Relaxed crystal structures

SeO2 (P21/m), relaxed in r2SCAN+rVV10:
{"group": "P2_1/m", "cell": {"a": 4.324, "b": 5.133, "c": 24.505, "beta": 89.71}, "sites": [["Se", "2e", 0.5133, 0.25, 0.1159], ["Se", "2e", 0.8639, 0.75, 0.0662], ["O", "4f", 0.5607, 0.5044, 0.0664], ["O", "2e", 0.1389, 0.25, 0.1194], ["O", "2e", 0.9459, 0.75, 0.0018], ["Se", "2e", 0.0217, 0.25, 0.2848], ["Se", "2e", 0.6535, 0.75, 0.2401], ["O", "4f", 0.9593, 0.5032, 0.2364], ["O", "2e", 0.3984, 0.25, 0.2832], ["O", "2e", 0.5488, 0.75, 0.1776], ["Se", "2e", 0.5558, 0.25, 0.4603], ["Se", "2e", 0.9194, 0.75, 0.4101], ["O", "4f", 0.6144, 0.5015, 0.4094], ["O", "2e", 0.1758, 0.25, 0.4601], ["O", "2e", 0.0122, 0.75, 0.3469]]}

SeO2 (Ibam), relaxed in r2SCAN+rVV10:
{"group": "Ibam", "cell": {"a": 11.544, "b": 31.968, "c": 5.079}, "sites": [["Se", "8j", 0.4189, 0.0812, 0], ["Se", "8j", 0.0798, 0.1043, 0], ["Se", "8j", 0.784, 0.0287, 0], ["Se", "8j", 0.7169, 0.1585, 0], ["Se", "8j", 0.2683, 0.2141, 0], ["O", "8j", 0.3058, 0.0506, 0], ["O", "8j", 0.1955, 0.1335, 0], ["O", "8j", 0.8635, 0.0708, 0], ["O", "8j", 0.6332, 0.1174, 0], ["O", "8j", 0.3298, 0.2598, 0], ["O", "8g", 0, 0.5537, 0.25], ["O", "8g", 0, 0.1323, 0.25], ["O", "8f", 0.1383, 0, 0.25], ["O", "16k", 0.3552, 0.1885, 0.2496]]}

SeO2 (Ama2), no spin, relaxed in r2SCAN+rVV10:
{"group": "Ama2", "cell": {"a": 5.102, "b": 15.554, "c": 24.897}, "sites": [["O", "4a", 0, 0, 0.1667], ["Se", "4b", 0.25, 0.0619, 0.2001], ["O", "4b", 0.25, 0.1427, 0.159], ["O", "4a", 0, 0, 0.3356], ["Se", "4b", 0.25, 0.0615, 0.3697], ["O", "4b", 0.25, 0.1442, 0.3301], ["O", "4a", 0, 0, 0.4986], ["Se", "4b", 0.25, 0.0618, 0.5327], ["O", "4b", 0.25, 0.1412, 0.49], ["O", "4a", 0, 0, 0.6623], ["Se", "4b", 0.25, 0.0626, 0.6958], ["O", "4b", 0.25, 0.1432, 0.6544], ["O", "4a", 0, 0, 0.8422], ["Se", "4b", 0.25, 0.0638, 0.8743], ["O", "4b", 0.25, 0.1407, 0.8303], ["O", "8c", 0.0001, 0.2441, 0.0769], ["Se", "4b", 0.25, 0.3033, 0.1114], ["Se", "4b", 0.25, 0.8243, 0.1094], ["O", "4b", 0.25, 0.3868, 0.0714], ["O", "4b", 0.25, 0.9012, 0.0668], ["O", "8c", 0.0001, 0.2538, 0.2511], ["Se", "4b", 0.25, 0.3157, 0.2844], ["Se", "4b", 0.25, 0.8085, 0.2848], ["O", "4b", 0.25, 0.3964, 0.2431], ["O", "4b", 0.25, 0.8892, 0.2437], ["O", "8c", -0.0072, 0.2659, 0.4269], ["Se", "4b", 0.25, 0.3167, 0.4654], ["Se", "4b", 0.25, 0.8072, 0.4548], ["O", "4b", 0.25, 0.407, 0.4328], ["O", "4b", 0.25, 0.8793, 0.4078]]}
